Relaxed structures: amorphous Ge30Sb20Te50

A learned potential made each cell by melting and quenching, and DFT then relaxed it at 0 K.

A cell of the glass, with its volume free (Ge30Sb20Te50), relaxed in r2SCAN+rVV10:
100
Lattice="14.7273 0 0 0 14.7273 0 0 0 14.7273" pbc="T T T"
Sb 3.605 13.135 0.014
Te 5.354 0.973 0.244
Te 9.855 10.078 0.262
Te 13.257 7.934 0.444
Te 4.897 4.731 0.532
Sb 4.336 9.063 0.752
Te 14.503 3.576 0.959
Ge 2.037 2.313 1.366
Sb 0.247 9.993 1.447
Te 1.323 14.363 1.449
Ge 10.719 7.817 1.626
Ge 11.001 2.889 1.712
Te 6.76 7.926 1.912
Sb 10.856 13.175 2.14
Te 8.339 2.303 2.242
Te 4.582 12.327 2.626
Te 12.358 0.756 2.667
Te 1.948 8.081 2.719
Ge 6.897 14.485 2.746
Ge 14.384 6.529 2.832
Sb 7.755 10.644 3.209
Te 11.53 4.941 3.49
Ge 2.766 2.914 3.73
Ge 2.402 13.369 3.731
Sb 8.72 5.275 3.754
Ge 10.045 9.212 3.789
Te 4.881 4.465 4.039
Te 13.43 12.244 4.084
Te 8.944 13.283 4.263
Te 0.76 4.447 4.668
Ge 1.171 11.391 4.884
Te 13.205 7.846 5.084
Ge 12.028 10.21 5.058
Te 5.824 0.412 5.198
Sb 3.05 0.732 5.338
Te 5.983 10.331 5.405
Te 8.984 7.519 5.568
Te 8.554 3.385 5.835
Sb 11.966 2.457 6.027
Ge 4.156 7.252 6.044
Ge 0.924 8.558 6.29
Sb 5.734 3.45 6.562
Ge 2.227 5.559 6.646
Te 14.566 1.581 6.935
Sb 13.204 13.73 7.204
Sb 8.095 10.232 7.292
Te 1.233 12.5 7.402
Te 10.495 0.564 7.532
Te 12.023 10.895 7.644
Te 11.917 4.774 7.731
Ge 9.387 5.885 7.877
Te 5.81 6.064 7.871
Te 3.47 9.151 7.929
Ge 14.599 10.231 7.932
Ge 4.835 12.479 7.978
Te 2.783 3.427 8.071
Te 0.415 6.611 8.257
Te 7.611 12.847 8.331
Te 4.434 0.358 8.668
Te 10.672 8.031 9.035
Sb 7.23 2.234 9.276
Ge 0.897 1.119 9.794
Ge 3.916 5.067 9.882
Te 7.188 9.27 9.875
Ge 2.304 7.782 9.985
Ge 11.143 1.259 10.17
Ge 11.171 3.895 10.17
Te 13.524 14.038 10.166
Te 8.571 4.553 10.409
Te 14.683 9.557 10.489
Te 3.908 11.958 10.493
Ge 7.6 11.862 10.915
Te 8.613 0.477 11.01
Te 10.38 11.622 11.019
Ge 4.713 9.492 11.101
Sb 5.288 3.056 11.201
Te 14.55 3.228 11.279
Sb 4.771 0.136 11.428
Sb 12.348 5.97 11.502
Sb 9.894 7.415 11.681
Sb 0.524 12.186 11.825
Ge 2.276 4.224 11.899
Te 5.918 6.671 12.122
Te 2.094 0.264 12.408
Sb 11.523 9.604 12.746
Ge 11.182 13.701 12.674
Te 1.578 6.431 13.15
Te 11.362 2.191 13.221
Ge 6.892 4.366 13.229
Te 5.887 10.606 13.533
Ge 14.04 1.718 13.639
Ge 4.041 6.844 13.936
Te 13.295 12.48 13.949
Ge 3.432 2.775 14.003
Te 2.002 10.51 13.967
Sb 11.867 4.87 14.136
Ge 7.752 8.441 14.087
Sb 8.141 1.706 14.182
Te 9.044 13.608 14.611
Te 9.229 5.776 14.678

A cell of the glass, with its volume free (Ge30Sb20Te50), relaxed in r2SCAN+rVV10:
100
Lattice="14.634 0 0 0 14.634 0 0 0 14.634" pbc="T T T"
Te 12.026 0.587 0
Ge 11.656 9.157 0.083
Ge 7.76 0.361 0.273
Te 3.654 6.477 0.728
Sb 13.414 2.883 0.923
Ge 6.588 3.789 0.85
Sb 14.432 13.398 0.988
Te 10.357 6.358 1.15
Te 5.874 12.407 1.269
Sb 4.772 9.762 1.477
Ge 10.821 3.712 1.599
Te 9.799 10.56 1.586
Ge 2.641 4.168 1.726
Te 1.54 11.1 1.776
Te 2.099 0.629 1.907
Sb 0.763 7.406 1.972
Ge 8.134 7.86 2.136
Te 5.709 1.835 2.402
Ge 7.008 5.582 2.503
Te 9.151 14.553 2.581
Te 13.059 8.718 2.918
Te 0.48 4.882 3.219
Ge 3.376 12.753 3.423
Te 13.084 1.379 3.471
Ge 7.351 12.867 3.532
Ge 11.443 6.634 3.634
Te 12.27 12.527 3.59
Ge 3.917 3.289 3.715
Te 6.021 9.258 3.963
Ge 0.939 0.861 4.198
Te 4.914 5.699 4.163
Ge 10.568 10.418 4.155
Sb 11.305 3.967 4.334
Sb 0.134 10.732 4.369
Sb 8.536 4.636 4.475
Sb 7.691 1.821 4.785
Te 9.584 7.897 5.031
Ge 4.005 10.724 5.058
Te 2.144 8.737 5.197
Te 5.609 13.944 5.197
Ge 8.749 11.739 5.269
Te 1.569 13.191 5.522
Sb 1.992 2.734 5.859
Sb 12.562 13.161 6.356
Te 10.098 1.382 6.543
Te 13.24 6.411 6.582
Te 12.632 10.324 6.631
Ge 9.935 13.411 6.756
Sb 7.49 10.081 6.929
Te 6.072 2.829 7.071
Sb 7.068 5.491 7.096
Te 2.592 5.491 7.298
Sb 3.229 0.613 7.519
Sb 5.035 11.506 7.466
Te 14.254 2.576 7.726
Ge 11.059 7.63 7.662
Sb 0.84 7.729 7.849
Te 9.776 5.064 8.052
Te 4.027 8.966 8.581
Ge 8.277 2.197 8.858
Ge 14.096 10.257 8.947
Te 9.228 10.617 9.106
Te 7.168 14.295 9.098
Ge 1.281 4.137 9.225
Ge 9.742 13.224 9.245
Sb 1.004 0.446 9.417
Ge 6.454 5.313 9.8
Te 3.23 2.306 9.877
Te 13.128 12.655 9.967
Te 7.741 7.575 10.197
Sb 11.88 3.91 10.291
Te 2.971 12.689 10.331
Te 14.472 6.373 10.392
Te 12.603 8.537 10.351
Ge 1.616 10.379 10.629
Te 4.02 5.764 10.812
Te 10.369 1.6 10.916
Sb 4.992 8.468 11.219
Te 7.322 3.391 11.289
Te 6.141 11.289 11.734
Ge 6.899 13.799 11.67
Te 14.003 2.835 11.912
Ge 12.675 0.473 11.971
Ge 14.584 11.787 12.046
Te 11.049 5.544 12.459
Te 9.996 9.578 12.464
Ge 8.82 7.153 12.615
Te 5.033 0.507 12.874
Sb 1.739 6.478 12.948
Te 2.564 9.306 12.969
Ge 3.713 12.706 13.016
Te 9.155 13.56 13
Te 1.066 14.007 13.128
Ge 4.927 4.663 13.61
Ge 7.938 10.894 13.823
Te 2.618 3.2 13.875
Te 12.695 11.611 13.925
Te 13.912 6.574 14.343
Sb 8.884 2.849 14.4
Te 6.68 8.319 14.437

A cell of the glass, with its volume free (Ge30Sb20Te50), relaxed in r2SCAN+rVV10:
100
Lattice="14.796 0 0 0 14.796 0 0 0 14.796" pbc="T T T"
Te 9.688 1.488 0.399
Te 12.926 8.715 0.495
Ge 11.572 14.375 0.55
Ge 7.385 4.178 0.886
Te 5.041 5.55 1.091
Ge 7.468 0.241 1.174
Ge 14.711 2.625 1.287
Te 12.649 4.567 1.304
Te 1.8 7.148 1.643
Ge 3.826 1.512 1.679
Ge 0.399 9.343 1.876
Te 14.306 12.554 2.044
Te 7.329 8.815 2.141
Te 3.324 13.774 2.131
Ge 4.935 10.143 2.256
Te 8.078 12.811 2.289
Te 6.242 2.037 2.661
Ge 0.719 0.226 2.77
Ge 11.562 7.674 2.861
Sb 11.873 13.527 3.097
Te 2.301 2.888 3.238
Te 10.803 10.152 3.563
Sb 6.113 6.55 3.744
Te 12.914 1.268 3.776
Sb 5.684 12.316 3.881
Ge 14.634 10.665 4.026
Te 10.043 5.371 4.095
Sb 12.715 4.513 4.189
Te 4.156 8.494 4.371
Te 13.8 7.196 4.495
Te 2.347 11.431 4.888
Ge 1.377 13.902 5.015
Te 7.493 10.518 5.265
Te 4.307 4.576 5.752
Te 9.532 14.421 5.756
Sb 11.592 10.7 6.202
Te 7.777 3.258 6.383
Te 2.871 0.725 6.485
Sb 2.281 6.471 6.504
Te 14.111 13.145 6.508
Te 7.35 7.133 6.722
Sb 6.804 0.546 6.78
Ge 9.851 5.592 6.794
Ge 5.477 9.188 6.843
Sb 13.546 1.11 6.926
Ge 13.397 7.298 7.199
Sb 9.05 11.899 7.192
Te 10.94 8.194 7.447
Te 11.875 3.855 7.493
Te 0.353 9.252 7.522
Ge 6.101 4.99 7.741
Ge 11.028 0.416 7.84
Te 1.015 4.348 8.038
Te 4.237 11.665 8.132
Te 3.862 7.243 8.724
Sb 2.228 13.875 8.726
Ge 13.495 5.473 8.913
Ge 13.197 10.945 9.002
Sb 9.39 2.161 9.173
Te 7.774 9.717 9.271
Te 11.116 13.116 9.442
Sb 7.329 0.126 9.488
Te 14.707 1.13 9.667
Sb 2.304 9.5 9.818
Te 9.479 5.737 10.244
Ge 6.64 4.372 10.323
Te 3.861 3.367 10.523
Ge 1.778 5.175 10.554
Ge 5.154 12.215 10.552
Te 0.342 11.963 10.707
Sb 4.241 14.775 10.743
Te 11.989 9.322 10.854
Ge 8.131 7.801 11.09
Sb 7.791 11.943 11.097
Sb 13.03 14.26 11.341
Te 11.099 1.813 11.478
Te 5.789 6.678 11.509
Sb 14.522 3.658 11.879
Te 0.97 7.926 12.07
Te 4.365 10.178 12.057
Te 12.626 5.828 12.474
Ge 9.257 0.178 12.703
Ge 10.109 4.641 12.737
Sb 13.951 10.146 12.753
Ge 4.499 3.896 13.11
Sb 9.375 9.05 13.112
Te 2.324 14.451 13.061
Te 7.158 3.189 13.157
Te 10.773 12.728 13.479
Sb 6.887 10.522 13.598
Te 6.025 14.575 13.807
Ge 3.981 1.581 13.976
Te 1.401 3.971 14.149
Te 13.526 0.886 14.199
Ge 2.919 8.351 14.169
Ge 3.929 12.61 14.485
Te 9.133 6.62 14.608
Ge 6.473 7.631 14.591
Ge 14.349 6.307 14.697
Te 1.708 10.708 14.778

A cell of the glass, with its volume free (Ge30Sb20Te50), relaxed in r2SCAN+rVV10:
100
Lattice="14.7922 0 0 0 14.7922 0 0 0 14.7922" pbc="T T T"
Ge 14.776 0.301 0.106
Ge 2.883 3.425 0.326
Te 10.064 1.561 0.626
Sb 6.211 8.039 0.68
Sb 12.009 3.619 0.918
Te 1.459 13.054 0.945
Te 6.669 3.781 1.222
Sb 9 7.269 1.222
Ge 4.784 1.813 1.287
Te 12.825 6.898 1.672
Te 13.321 1.236 2.11
Ge 14.203 9.134 2.178
Te 1.279 4.143 2.405
Te 4.628 6.429 2.47
Ge 2.101 7.639 2.473
Te 7.773 9.578 2.609
Te 11.516 10.036 2.595
Te 5.71 13.037 2.664
Te 3.442 10.078 2.937
Ge 1.151 1.445 2.99
Ge 8.609 2.587 3.104
Sb 11.138 12.793 3.303
Te 8.064 14.393 3.272
Te 9.372 5.386 3.625
Te 13.969 13.108 3.937
Te 4.41 2.16 4.147
Ge 11.795 6.684 4.2
Sb 2.21 12.305 4.342
Ge 3.205 4.575 4.445
Te 13.22 4.441 4.615
Sb 6.86 7.268 4.59
Ge 6.767 3.111 5.054
Te 10.683 1.384 5.154
Ge 5.116 9.44 5.208
Sb 6.201 11.911 5.239
Te 14.152 8.718 5.425
Te 0.668 1.273 5.625
Te 10.898 11.923 6.045
Ge 1.151 10.536 6.051
Te 8.982 8.513 6.22
Ge 1.693 3.585 6.325
Te 4.006 13.166 6.443
Ge 10.51 3.76 6.549
Te 6.021 5.223 6.505
Sb 13.038 13.828 6.503
Sb 8.828 14.293 6.46
Ge 3.186 9.324 6.798
Ge 14.305 4.724 6.946
Te 6.801 1.535 7.247
Te 2.793 6.804 7.206
Ge 0.207 7.089 7.394
Ge 6.741 9.522 7.465
Te 0.008 11.949 8
Ge 8.686 6.391 8.067
Ge 9.085 2.495 8.275
Te 3.114 2.721 8.407
Te 12.541 3.386 8.409
Sb 12.701 9.782 8.529
Te 8.001 11.676 8.472
Te 3.939 10.642 8.9
Te 9.984 0.16 9.092
Te 6.66 7.687 9.377
Te 10.782 7.501 9.662
Te 14.761 8.292 9.706
Ge 0.939 3.22 9.966
Te 8.285 4.046 10.219
Sb 4.783 4.717 10.321
Te 5.076 13.999 10.355
Ge 6.534 11.872 10.64
Te 12.041 11.424 10.725
Sb 13.674 0.041 10.831
Sb 11.399 4.909 10.879
Sb 9.533 10.141 10.932
Te 2.142 5.362 11.221
Sb 3.495 9.039 11.204
Sb 1.547 1.035 11.515
Te 1.992 11.531 11.627
Ge 6.099 9.636 11.841
Sb 7.441 1.716 11.982
Te 8.656 12.787 12.018
Te 11.961 1.913 12.051
Te 4.759 2.578 12.203
Te 13.673 5.772 12.46
Te 5.551 6.3 12.827
Sb 4.18 13.663 13.01
Ge 13.635 13.648 13.229
Ge 13.589 3.399 13.541
Te 9.93 5.205 13.706
Sb 9.259 9.307 13.749
Ge 0.395 11.779 13.673
Ge 1.012 2.255 13.811
Ge 3.196 5.59 13.763
Te 5.285 11.119 14.018
Ge 8.381 3.128 14.097
Te 13.914 9.495 14.121
Te 6.487 0.072 14.349
Te 2.156 7.886 14.549
Te 11.448 13.076 14.588
Ge 11.499 10.46 14.748
Sb 7.993 11.803 14.675

A cell of the glass, with its volume free (Ge30Sb20Te50), relaxed in r2SCAN+rVV10:
100
Lattice="14.6423 0 0 0 14.6423 0 0 0 14.6423" pbc="T T T"
Te 11.317 0.571 0.046
Te 12.694 8.049 0.036
Te 10.039 4.511 0.297
Te 7.111 1.141 0.479
Te 3.485 8.722 0.605
Ge 13.317 12.796 0.599
Ge 0.702 0.251 0.742
Te 0.751 10.957 0.797
Ge 2.074 6.418 1.056
Te 1.022 2.993 1.195
Sb 8.841 13.585 1.247
Te 3.238 14.064 1.222
Te 8.965 8.236 1.418
Sb 12.427 5.389 1.601
Te 6.117 5.43 1.673
Te 6.764 11.555 1.982
Te 11.288 11.566 2.155
Ge 13.586 9.42 2.331
Ge 3.752 5.378 2.748
Sb 8.359 3.308 2.788
Sb 3.539 2.725 2.922
Ge 2.068 12.132 2.866
Ge 10.552 6.793 2.973
Te 0.468 7.173 3.102
Sb 3.963 10.097 3.066
Ge 8.811 10.105 3.34
Te 14.196 14.478 3.449
Ge 0.02 2.389 3.606
Ge 6.178 14.377 3.553
Sb 10.376 1.352 4.106
Te 12.381 3.658 4.076
Te 6.2 2.413 4.598
Te 11.606 8.601 4.575
Sb 9.173 5.351 4.774
Te 8.533 13.599 4.76
Sb 2.216 8.742 4.996
Te 0.084 11.1 5.034
Te 3.968 6.186 5.276
Te 7.655 7.73 5.326
Sb 2.046 2.293 5.38
Ge 13.068 6.578 5.733
Sb 5.884 11.04 5.706
Te 4.677 13.573 5.676
Sb 1.482 4.976 6.191
Ge 14.386 14.353 6.24
Te 11.902 13.377 6.282
Te 10.038 2.329 6.806
Ge 7.302 2.445 7.072
Ge 13.27 10.28 7.203
Ge 10.574 10.543 7.207
Sb 1.652 12.539 7.165
Ge 9.391 8.236 7.341
Te 3.773 9.965 7.279
Te 0.07 8.046 7.419
Ge 8.312 13.648 7.423
Te 11.057 6.17 7.675
Te 13.323 3.73 8.036
Te 6.701 4.807 8.027
Te 7.576 11.236 8.124
Ge 10.532 14.62 8.168
Ge 6.383 0.399 8.282
Te 4.062 1.824 8.252
Te 14.352 1.21 8.563
Te 3.741 7.029 8.875
Sb 2.301 4.624 8.951
Te 14.424 11.785 9.134
Te 7.852 7.73 9.633
Ge 12.983 7.511 9.688
Ge 14.49 5.415 9.796
Sb 2.72 14.168 9.822
Te 10.883 10.821 9.894
Te 5.314 12.983 9.934
Sb 9.076 5.166 10.163
Ge 12.099 0.158 10.297
Te 7.689 1.582 10.355
Sb 5.534 3.456 10.644
Ge 3.999 10.427 10.617
Ge 2.083 1.87 11.207
Te 11.496 2.664 11.24
Ge 3.005 8.108 11.175
Te 0.363 8.655 11.419
Sb 9.559 8.954 11.59
Te 11.166 6.623 11.779
Te 2.355 12.036 12.086
Te 6.059 9.985 12.237
Te 0.268 4.646 12.323
Te 7.44 4.773 12.521
Ge 10.897 13.704 12.458
Te 0.143 0.552 12.682
Te 3.646 6.01 12.827
Sb 6.079 14.3 12.789
Te 4.169 1.916 12.931
Te 12.693 11.709 12.864
Te 8.672 12.354 13.344
Ge 9.462 2.27 13.366
Ge 13.104 2.63 13.457
Ge 0.41 7.063 13.587
Sb 4.527 12.056 14.016
Sb 5.847 7.344 14.062
Ge 10.737 10.263 14.442

A cell of the glass, with its volume free (Ge30Sb20Te50), relaxed in r2SCAN+rVV10:
100
Lattice="14.6959 0 0 0 14.6959 0 0 0 14.6959" pbc="T T T"
Sb 1.813 12.229 0.012
Ge 9.327 0.82 0.447
Te 3.802 4.106 0.696
Ge 13.201 10.193 0.826
Ge 13.021 14.681 0.826
Te 8.154 3.367 0.865
Sb 5.575 1.927 1.189
Te 3.949 10.11 1.16
Te 7.439 12.637 1.193
Sb 12.252 4.515 1.313
Te 3.437 14.308 1.446
Ge 2.583 7.832 1.534
Te 0.155 1.916 1.686
Ge 4.843 6.349 1.719
Ge 8.068 9.959 1.677
Sb 13.283 7.108 2.121
Te 0.103 11.995 2.255
Te 10.528 10.589 2.652
Te 10.678 0.859 2.891
Ge 5.197 12.439 2.937
Te 9.061 7.006 2.95
Ge 10.364 4.722 3.297
Sb 1.347 0.086 3.597
Ge 12.985 2.597 3.594
Sb 8.53 2.788 3.669
Te 6.065 5.101 3.912
Te 6.654 9.979 4.033
Sb 11.396 8.14 4.193
Te 2.247 8.544 4.163
Ge 10.002 12.708 4.248
Sb 14.652 5.01 4.257
Sb 2.775 5.754 4.257
Te 3.275 2.078 4.56
Te 6.627 14.205 4.557
Ge 13.983 9.741 4.973
Te 2.924 12.446 5.296
Ge 7.817 11.947 5.536
Te 12.305 12.1 5.491
Te 13.948 0.997 5.591
Sb 7.47 7.085 5.597
Te 11.381 5.298 5.684
Ge 0.942 3.062 6.255
Sb 4.478 10.208 6.415
Ge 0.882 11.137 6.46
Sb 4.349 0.471 6.661
Te 9.877 1.485 6.699
Ge 0.179 6.163 6.68
Te 2.778 5.652 7.078
Te 5.985 2.836 7.197
Sb 8.855 5.006 7.241
Te 9.492 9.183 7.235
Te 13.583 8.387 7.344
Ge 11.87 14.383 7.51
Te 6.342 11.778 7.854
Te 5.694 7.618 8.039
Ge 11.941 10.835 8.054
Te 2.29 9.678 8.209
Te 1.872 1.081 8.262
Te 13.908 4.304 8.321
Te 14.364 12.626 8.316
Sb 7.703 0.975 8.486
Sb 10.377 6.956 8.826
Ge 10.78 3.143 8.932
Te 10.178 12.738 8.903
Ge 7.473 9.477 9.16
Ge 6.902 5.663 9.556
Te 12.751 1.249 9.778
Sb 3.419 3.173 9.933
Ge 1.514 11.726 10.105
Te 4.671 13.705 10.231
Ge 0.94 4.32 10.399
Te 1.202 6.964 10.505
Te 8.723 2.531 10.62
Ge 2.074 14.481 10.659
Te 11.924 9.466 10.789
Te 8.563 7.195 11.03
Te 12.054 4.968 11.432
Ge 14.139 10.817 11.355
Sb 10.918 14.493 11.36
Te 4.321 9.428 11.492
Te 5.108 5.033 11.557
Te 8.308 11.879 11.581
Ge 12.907 12.809 12.19
Te 2.479 1.942 12.32
Ge 14.3 3.354 12.399
Sb 3.212 6.987 12.512
Ge 13.671 7.15 12.602
Ge 10.043 10 12.752
Sb 4.592 13.519 13.031
Te 6.259 1.064 13.277
Te 0.045 14.289 13.393
Ge 6.614 11.791 13.527
Te 0.368 9.618 13.573
Te 11.561 1.593 13.776
Sb 10.472 5.367 13.792
Ge 5.506 9.576 13.82
Te 0.417 5.347 14.102
Te 11.471 11.922 14.198
Te 6.524 7.229 14.447
Te 11.45 7.919 14.608
